Relaxed structures from a DFT study of a free-standing (0001) film of 5 cation layers cut from α (corundum, R-3c) Al2O3; indexed on a 4.8 × 4.8 × 13.0 Å cell, bare

They can include metastable forms, forms that only their symmetry keeps from distorting, and reference structures, such as a clean host or a free molecule. Many lattices were held, and may come from another functional. Learned potentials proposed many of the starting structures, and made any amorphous part.

A film (10 Al and 15 O atoms), relaxed in r2SCAN+rVV10:
25
Lattice="4.7496 0 0 2.3748 4.1133 0 0 0 22.9" pbc="T T F"
Al 7.121 4.111 6.981
O 1.677 0.038 7.128
O 3.872 1.433 7.128
O 1.566 2.636 7.128
Al 4.746 2.74 8.006
Al 2.372 1.369 8.267
O 5.483 1.46 9.273
O 3.27 2.742 9.273
O 5.487 4.018 9.273
Al 7.121 4.111 10.147
Al 4.746 2.74 10.606
O 4.018 1.26 11.45
O 6.393 2.849 11.45
O 3.829 4.111 11.45
Al 2.372 1.369 12.294
Al 7.121 4.111 12.753
O 3.112 0.091 13.626
O 0.895 1.367 13.626
O 3.108 2.649 13.626
Al 4.746 2.74 14.632
Al 2.372 1.369 14.894
O 3.941 1.473 15.771
O 6.247 2.676 15.771
O 4.052 4.072 15.772
Al 7.121 4.111 15.919
